Relaxed structures from a DFT study of the gas-phase protolysis NbBr5 + CH3OH → Nb(CH3O)Br4 + HBr

They can include metastable forms and fragments. Learned potentials proposed many of the starting structures.

A free molecule (4 Br, 1 C, 3 H, 1 Nb and 1 O atoms, singlet), relaxed in ωB97X-D3(BJ):
10
pbc="F F F"
Nb -0.966 0.097 0.887
Br -1.912 -1.18 -0.981
Br -1.49 2.432 1.107
Br -2.934 -0.632 2.197
Br 0.487 -0.863 2.579
C 1.409 0.015 -1.205
H 2.235 -0.552 -0.747
H 0.909 -0.6 -1.972
H 1.793 0.943 -1.654
O 0.471 0.339 -0.21

The reactants' complex (5 Br, 1 C, 4 H, 1 Nb and 1 O atoms, singlet), relaxed in ωB97X-D3(BJ):
12
pbc="F F F"
Nb 1.288 -0.419 0.641
Br 2.058 1.834 1.238
Br 0.03 -2.423 -0.068
Br -0.024 -0.449 2.761
Br 3.219 -1.586 1.396
Br 1.908 -0.009 -1.693
C -1.531 0.409 -1.067
H -0.923 0.189 -1.952
H -2.14 -0.469 -0.809
H -2.165 1.287 -1.258
O -0.616 0.718 0
H -1.105 0.919 0.811
